Relaxed structures: R-3m SnSb2Te4(0001) on I-42d CuAlTe2(110)

10 cells of SnSb2Te4(0001) on 3 of CuAlTe2(110), with [10-10] along [1-11]; the film is strained by −2.2% and −4.0% in the plane and +3.7% along its normal. The learned potential PET-MAD placed the film on the substrate, for up to three pairs of terminations. DFT then relaxed up to 6 Å on each side of the interface, with the rest of the substrate held and the rest of the film rigid, and the same atoms of each slab alone.

The interface (27 Al, 27 Cu, 40 Sb, 20 Sn and 134 Te atoms), relaxed in r2SCAN+rVV10:
248
Lattice="7.3394 0 0 0.1212 20.8014 0 0 0 60.48" pbc="T T F"
Te 7.248 2.566 6.926
Te 4.842 9.5 6.926
Te 2.436 16.433 6.926
Te 2.344 6.087 7.268
Te 7.277 13.021 7.268
Te 4.871 19.955 7.268
Cu 6.935 0.307 7.967
Cu 4.529 7.241 7.967
Cu 2.123 14.175 7.967
Al 1.873 3.648 8.059
Al 6.806 10.582 8.059
Al 4.4 17.515 8.059
Cu 6.497 3.397 9.219
Cu 4.091 10.33 9.219
Cu 1.685 17.264 9.219
Al 3.651 0.074 9.431
Te 6.152 5.999 9.44
Al 1.245 7.007 9.431
Te 3.746 12.933 9.44
Al 6.178 13.941 9.431
Te 1.34 19.867 9.44
Te 3.84 2.682 9.457
Te 1.434 9.616 9.457
Te 6.367 16.549 9.457
Te 0.058 2.599 11.519
Cu 2.492 3.472 11.501
Te 4.991 9.533 11.519
Cu 0.086 10.406 11.501
Te 2.585 16.466 11.519
Cu 5.019 17.339 11.501
Te 2.444 6.05 11.59
Al 4.923 6.899 11.562
Te 7.377 12.984 11.59
Al 2.517 13.833 11.562
Te 4.971 19.918 11.59
Al 7.45 20.767 11.562
Te 3.663 2.569 13.64
Te 1.257 9.503 13.64
Te 6.19 16.437 13.64
Cu 3.67 0 13.678
Al 6.136 3.467 13.678
Te 6.173 6.098 13.716
Cu 1.264 6.934 13.678
Al 3.73 10.401 13.678
Te 3.767 13.032 13.716
Cu 6.197 13.868 13.678
Al 1.324 17.334 13.678
Te 1.361 19.966 13.716
Cu 0 0 15.806
Te 7.333 2.569 15.844
Al 2.467 3.467 15.806
Te 2.504 6.098 15.768
Cu 4.933 6.934 15.806
Te 4.926 9.503 15.844
Al 0.061 10.401 15.806
Te 0.098 13.032 15.768
Cu 2.527 13.868 15.806
Te 2.52 16.437 15.844
Al 4.994 17.334 15.806
Te 5.031 19.966 15.768
Al 3.67 0 17.933
Cu 6.136 3.467 17.933
Te 6.13 6.036 17.895
Al 1.264 6.934 17.933
Cu 3.73 10.401 17.933
Te 3.724 12.97 17.895
Al 6.197 13.868 17.933
Cu 1.324 17.334 17.933
Te 1.317 19.904 17.895
Te 3.707 2.631 17.971
Te 1.301 9.565 17.971
Te 6.234 16.499 17.971
Al 0.022 0.02 20.043
Te 0.036 2.639 20.031
Te 4.926 9.545 20.037
Te 2.55 16.475 20.004
Cu 2.491 3.429 20.119
Te 2.456 6.011 20.104
Al 4.928 6.91 20.067
Cu 7.383 10.312 20.114
Te 7.4 12.898 20.053
Al 2.518 13.837 20.056
Cu 4.977 17.318 20.07
Te 5.02 19.893 20.078
Cu 6.203 13.69 22.142
Te 6.203 16.289 22.081
Al 1.274 17.334 22.136
Te 1.464 19.954 22.143
Te 3.655 2.534 22.25
Al 6.134 3.437 22.22
Te 6.217 6.068 22.197
Al 3.648 10.336 22.209
Te 3.74 12.981 22.211
Cu 3.936 20.747 22.243
Cu 1.351 6.876 22.251
Te 1.173 9.441 22.272
Al 4.654 17.686 23.582
Cu 7.079 0.226 23.714
Cu 4.486 7.017 23.728
Cu 2.058 14.04 23.756
Te 2.442 16.514 24.329
Te 7.294 2.633 24.427
Al 2.459 3.553 24.408
Te 4.764 9.457 24.391
Al 7.21 10.431 24.389
Te 7.204 13.007 24.366
Te 5.048 20.015 24.425
Te 2.3 6.117 24.49
Te 3.704 2.906 26.825
Te 0.34 9.417 27.093
Te 0.247 5.163 27.437
Te 0.172 0.74 27.51
Te 4.052 7.153 27.52
Te 3.961 11.454 27.486
Te 0.322 13.527 27.644
Te 4.001 15.436 27.593
Te 0.298 17.568 27.576
Te 3.956 19.599 27.669
Sb 1.579 2.956 28.766
Sb 5.234 9.308 29.068
Sb 1.526 11.33 29.114
Sb 1.643 7.09 29.238
Sb 5.137 0.859 29.298
Sb 5.283 5.121 29.256
Sb 5.2 13.403 29.336
Sb 1.551 15.501 29.344
Sb 5.235 17.518 29.265
Sb 1.572 19.627 29.353
Te 6.384 7.119 31.137
Te 2.686 5.108 31.159
Te 2.818 9.243 31.217
Te 6.403 19.704 31.236
Te 2.674 0.952 31.306
Te 6.41 3.001 31.329
Te 6.452 11.297 31.346
Te 2.743 13.367 31.276
Te 6.463 15.498 31.349
Te 2.789 17.576 31.388
Sn 0.268 0.921 33.221
Sn 3.95 3.001 33.221
Sn 0.292 5.081 33.221
Sn 3.974 7.161 33.221
Sn 0.317 9.241 33.221
Sn 3.998 11.321 33.221
Sn 0.341 13.401 33.221
Sn 4.023 15.482 33.221
Sn 0.365 17.562 33.221
Sn 4.047 19.642 33.221
Te 5.168 0.918 35.178
Te 1.51 2.998 35.178
Te 5.192 5.078 35.178
Te 1.535 7.158 35.178
Te 5.216 9.238 35.178
Te 1.559 11.319 35.178
Te 5.241 13.399 35.178
Te 1.583 15.479 35.178
Te 5.265 17.559 35.178
Te 1.607 19.639 35.178
Sb 2.724 0.916 37.213
Sb 6.406 2.996 37.213
Sb 2.748 5.077 37.213
Sb 6.43 7.157 37.213
Sb 2.772 9.237 37.213
Sb 6.454 11.317 37.213
Sb 2.797 13.397 37.213
Sb 6.479 15.477 37.213
Sb 2.821 17.557 37.213
Sb 6.503 19.637 37.213
Te 0.289 0.911 38.931
Te 3.971 2.991 38.931
Te 0.313 5.071 38.931
Te 3.995 7.151 38.931
Te 0.338 9.231 38.931
Te 4.019 11.312 38.931
Te 0.362 13.392 38.931
Te 4.044 15.472 38.931
Te 0.386 17.552 38.931
Te 4.068 19.632 38.931
Te 5.141 0.93 42.13
Te 1.483 3.01 42.13
Te 5.165 5.09 42.13
Te 1.507 7.17 42.13
Te 5.189 9.25 42.13
Te 1.532 11.331 42.13
Te 5.213 13.411 42.13
Te 1.556 15.491 42.13
Te 5.238 17.571 42.13
Te 1.58 19.651 42.13
Sb 2.705 0.929 43.849
Sb 6.387 3.009 43.849
Sb 2.729 5.09 43.849
Sb 6.411 7.17 43.849
Sb 2.753 9.25 43.849
Sb 6.435 11.33 43.849
Sb 2.777 13.41 43.849
Sb 6.459 15.49 43.849
Sb 2.802 17.57 43.849
Sb 6.484 19.65 43.849
Te 0.262 0.923 45.884
Te 3.943 3.004 45.884
Te 0.286 5.084 45.884
Te 3.968 7.164 45.884
Te 0.31 9.244 45.884
Te 3.992 11.324 45.884
Te 0.334 13.404 45.884
Te 4.016 15.484 45.884
Te 0.358 17.564 45.884
Te 4.04 19.645 45.884
Sn 5.161 0.921 47.84
Sn 1.504 3.001 47.84
Sn 5.185 5.081 47.84
Sn 1.528 7.161 47.84
Sn 5.21 9.241 47.84
Sn 1.552 11.321 47.84
Sn 5.234 13.401 47.84
Sn 1.576 15.482 47.84
Sn 5.258 17.562 47.84
Sn 1.601 19.642 47.84
Te 2.735 0.914 49.785
Te 6.416 2.995 49.785
Te 2.759 5.075 49.785
Te 6.441 7.155 49.785
Te 2.783 9.235 49.785
Te 6.465 11.315 49.785
Te 2.807 13.395 49.785
Te 6.489 15.476 49.785
Te 2.832 17.556 49.785
Te 6.513 19.636 49.785
Sb 0.309 0.913 51.822
Sb 3.99 2.994 51.822
Sb 0.333 5.074 51.822
Sb 4.015 7.154 51.822
Sb 0.357 9.234 51.822
Sb 4.039 11.314 51.822
Sb 0.381 13.394 51.822
Sb 4.063 15.474 51.822
Sb 0.406 17.555 51.822
Sb 4.087 19.635 51.822
Te 5.215 0.904 53.547
Te 1.557 2.984 53.547
Te 5.239 5.064 53.547
Te 1.582 7.144 53.547
Te 5.263 9.224 53.547
Te 1.606 11.304 53.547
Te 5.288 13.385 53.547
Te 1.63 15.465 53.547
Te 5.312 17.545 53.547
Te 1.654 19.625 53.547

The strained slab of R-3m SnSb2Te4(0001) alone (40 Sb, 20 Sn and 80 Te atoms), relaxed in r2SCAN+rVV10:
140
Lattice="7.3394 0 0 0.1212 20.8014 0 0 0 40.32" pbc="T T F"
Te 0.243 0.884 7.158
Te 3.925 2.964 7.158
Te 0.267 5.044 7.158
Te 3.949 7.124 7.158
Te 0.291 9.204 7.158
Te 3.973 11.285 7.158
Te 0.316 13.365 7.158
Te 3.997 15.445 7.158
Te 0.34 17.525 7.158
Te 4.022 19.605 7.158
Sb 5.141 0.88 8.869
Sb 1.484 2.96 8.869
Sb 5.165 5.04 8.869
Sb 1.508 7.12 8.869
Sb 5.189 9.201 8.869
Sb 1.532 11.281 8.869
Sb 5.214 13.361 8.869
Sb 1.556 15.441 8.869
Sb 5.238 17.521 8.869
Sb 1.58 19.601 8.869
Te 2.706 0.873 10.905
Te 6.388 2.953 10.905
Te 2.73 5.033 10.905
Te 6.412 7.113 10.905
Te 2.754 9.193 10.905
Te 6.436 11.273 10.905
Te 2.779 13.353 10.905
Te 6.46 15.434 10.905
Te 2.803 17.514 10.905
Te 6.485 19.594 10.905
Sn 0.285 0.866 12.849
Sn 3.967 2.946 12.849
Sn 0.309 5.026 12.849
Sn 3.991 7.106 12.849
Sn 0.334 9.186 12.849
Sn 4.015 11.267 12.849
Sn 0.358 13.347 12.849
Sn 4.04 15.427 12.849
Sn 0.382 17.507 12.849
Sn 4.064 19.587 12.849
Te 5.185 0.863 14.806
Te 1.527 2.943 14.806
Te 5.209 5.023 14.806
Te 1.551 7.104 14.806
Te 5.233 9.184 14.806
Te 1.575 11.264 14.806
Te 5.257 13.344 14.806
Te 1.6 15.424 14.806
Te 5.282 17.504 14.806
Te 1.624 19.584 14.806
Sb 2.741 0.861 16.84
Sb 6.423 2.942 16.84
Sb 2.765 5.022 16.84
Sb 6.447 7.102 16.84
Sb 2.789 9.182 16.84
Sb 6.471 11.262 16.84
Sb 2.813 13.342 16.84
Sb 6.495 15.422 16.84
Sb 2.838 17.503 16.84
Sb 6.52 19.583 16.84
Te 0.306 0.856 18.558
Te 3.988 2.936 18.558
Te 0.33 5.016 18.558
Te 4.012 7.096 18.558
Te 0.354 9.177 18.558
Te 4.036 11.257 18.558
Te 0.379 13.337 18.558
Te 4.06 15.417 18.558
Te 0.403 17.497 18.558
Te 4.085 19.577 18.558
Te 5.158 0.875 21.757
Te 1.5 2.955 21.757
Te 5.182 5.035 21.757
Te 1.524 7.115 21.757
Te 5.206 9.196 21.757
Te 1.548 11.276 21.757
Te 5.23 13.356 21.757
Te 1.573 15.436 21.757
Te 5.254 17.516 21.757
Te 1.597 19.596 21.757
Sb 2.722 0.874 23.476
Sb 6.403 2.955 23.476
Sb 2.746 5.035 23.476
Sb 6.428 7.115 23.476
Sb 2.77 9.195 23.476
Sb 6.452 11.275 23.476
Sb 2.794 13.355 23.476
Sb 6.476 15.435 23.476
Sb 2.819 17.515 23.476
Sb 6.5 19.596 23.476
Te 0.278 0.869 25.511
Te 3.96 2.949 25.511
Te 0.303 5.029 25.511
Te 3.984 7.109 25.511
Te 0.327 9.189 25.511
Te 4.009 11.269 25.511
Te 0.351 13.35 25.511
Te 4.033 15.43 25.511
Te 0.375 17.51 25.511
Te 4.057 19.59 25.511
Sn 5.178 0.866 27.468
Sn 1.52 2.946 27.468
Sn 5.202 5.026 27.468
Sn 1.545 7.106 27.468
Sn 5.227 9.186 27.468
Sn 1.569 11.267 27.468
Sn 5.251 13.347 27.468
Sn 1.593 15.427 27.468
Sn 5.275 17.507 27.468
Sn 1.617 19.587 27.468
Te 2.751 0.86 29.412
Te 6.433 2.94 29.412
Te 2.776 5.02 29.412
Te 6.457 7.1 29.412
Te 2.8 9.18 29.412
Te 6.482 11.26 29.412
Te 2.824 13.341 29.412
Te 6.506 15.421 29.412
Te 2.848 17.501 29.412
Te 6.53 19.581 29.412
Sb 0.326 0.859 31.45
Sb 4.007 2.939 31.45
Sb 0.35 5.019 31.45
Sb 4.032 7.099 31.45
Sb 0.374 9.179 31.45
Sb 4.056 11.259 31.45
Sb 0.398 13.339 31.45
Sb 4.08 15.42 31.45
Sb 0.422 17.5 31.45
Sb 4.104 19.58 31.45
Te 5.232 0.849 33.175
Te 1.574 2.929 33.175
Te 5.256 5.009 33.175
Te 1.599 7.089 33.175
Te 5.28 9.169 33.175
Te 1.623 11.25 33.175
Te 5.304 13.33 33.175
Te 1.647 15.41 33.175
Te 5.329 17.49 33.175
Te 1.671 19.57 33.175
